Relaxed structures: Fm-3m Au(111) on Pnnm RuP2(001)

4 cells of Au(111) on 1 of RuP2(001), with [1-21] along [100]; the film is strained by +1.4% and +1.3% in the plane and −1.9% along its normal. The learned potential PET-MAD placed the film on the substrate, for up to three pairs of terminations. DFT then relaxed up to 6 Å on each side of the interface, with the rest of the substrate held and the rest of the film rigid, and the same atoms of each slab alone.

The interface (20 Au, 32 P and 16 Ru atoms), relaxed in r2SCAN+rVV10:
68
Lattice="5.1046 0 0 0 5.8914 0 0 0 48" pbc="T T F"
P 3.329 0.757 7.449
P 1.774 5.131 7.442
Ru 2.552 2.946 7.463
P 0.832 2.203 8.729
P 4.277 3.684 8.727
Ru 0.004 5.889 8.79
P 3.375 0.748 10.193
Ru 2.553 2.946 10.211
P 1.733 5.144 10.192
Ru 0.003 0 11.618
P 0.828 2.209 11.63
P 4.277 3.681 11.629
P 3.38 0.744 13.064
Ru 2.552 2.946 13.064
P 1.724 5.147 13.064
Ru 0 0 14.509
P 0.828 2.201 14.509
P 4.277 3.69 14.509
P 3.38 0.744 15.953
Ru 2.552 2.946 15.953
P 1.724 5.147 15.953
Ru 0 0 17.398
P 0.828 2.201 17.398
P 4.277 3.69 17.398
P 3.38 0.744 18.842
Ru 2.552 2.946 18.842
P 1.724 5.147 18.842
Ru 0 0 20.286
P 0.828 2.201 20.286
P 4.277 3.69 20.286
P 3.38 0.744 21.731
Ru 2.552 2.946 21.731
P 1.724 5.147 21.731
Ru 0 0 23.175
P 0.828 2.201 23.175
P 4.277 3.69 23.175
P 3.382 0.74 24.635
Ru 2.552 2.942 24.617
P 1.718 5.145 24.636
P 4.276 3.685 26.042
P 0.825 2.187 26.056
Ru 5.099 5.884 26.059
Ru 2.549 2.931 27.47
P 3.392 0.731 27.584
P 1.692 5.141 27.588
P 4.286 3.677 28.822
P 0.822 2.186 28.937
Ru 5.079 5.852 28.938
Au 1.689 2.776 31.104
Au 4.218 4.301 31.148
Au 1.728 5.734 31.13
Au 4.228 1.323 31.195
Au 0.817 1.302 33.538
Au 3.347 2.795 33.459
Au 0.815 4.24 33.49
Au 3.366 5.726 33.498
Au 2.498 1.301 35.82
Au 5.051 2.773 35.82
Au 2.498 4.246 35.82
Au 5.051 5.719 35.82
Au 4.201 1.296 38.142
Au 1.649 2.769 38.142
Au 4.201 4.242 38.142
Au 1.649 5.715 38.142
Au 0.799 1.297 40.516
Au 3.352 2.77 40.516
Au 0.799 4.243 40.516
Au 3.352 5.715 40.516

The slab of Pnnm RuP2(001) alone (32 P and 16 Ru atoms), relaxed in r2SCAN+rVV10:
48
Lattice="5.1046 0 0 0 5.8914 0 0 0 34.56" pbc="T T F"
P 3.329 0.757 6.61
Ru 2.552 2.946 6.624
P 1.774 5.131 6.603
P 0.832 2.203 7.889
P 4.277 3.684 7.888
Ru 0.004 5.889 7.95
P 3.375 0.748 9.354
Ru 2.553 2.946 9.372
P 1.733 5.144 9.353
Ru 0.003 0 10.779
P 0.828 2.209 10.791
P 4.277 3.681 10.79
P 3.38 0.744 12.225
Ru 2.552 2.946 12.225
P 1.724 5.147 12.225
Ru 0 0 13.669
P 0.828 2.201 13.669
P 4.277 3.69 13.669
P 3.38 0.744 15.114
Ru 2.552 2.946 15.114
P 1.724 5.147 15.114
Ru 0 0 16.558
P 0.828 2.201 16.558
P 4.277 3.69 16.558
P 3.38 0.744 18.003
Ru 2.552 2.946 18.003
P 1.724 5.147 18.003
Ru 0 0 19.447
P 0.828 2.201 19.447
P 4.277 3.69 19.447
P 3.38 0.744 20.892
Ru 2.552 2.946 20.892
P 1.724 5.147 20.892
Ru 0 0 22.336
P 0.828 2.201 22.336
P 4.277 3.69 22.336
P 3.382 0.746 23.778
Ru 2.553 2.945 23.784
P 1.721 5.143 23.779
P 0.834 2.202 25.23
P 4.271 3.687 25.231
Ru 5.103 5.891 25.208
P 3.414 0.749 26.706
Ru 2.552 2.945 26.674
P 1.689 5.141 26.706
Ru 5.104 5.891 28.034
P 0.772 2.172 28.071
P 4.333 3.717 28.072

The strained slab of Fm-3m Au(111) alone (20 Au atoms), relaxed in r2SCAN+rVV10:
20
Lattice="5.1046 0 0 0 5.8914 0 0 0 22.4" pbc="T T F"
Au 4.114 1.199 6.561
Au 1.562 2.672 6.561
Au 4.114 4.145 6.561
Au 1.562 5.618 6.561
Au 0.715 1.198 8.889
Au 3.267 2.67 8.889
Au 0.715 4.143 8.889
Au 3.267 5.616 8.889
Au 2.4 1.196 11.201
Au 4.952 2.669 11.201
Au 2.4 4.142 11.201
Au 4.952 5.614 11.201
Au 4.102 1.192 13.523
Au 1.55 2.664 13.523
Au 4.102 4.137 13.523
Au 1.55 5.61 13.523
Au 0.701 1.192 15.898
Au 3.253 2.665 15.898
Au 0.701 4.138 15.898
Au 3.253 5.611 15.898
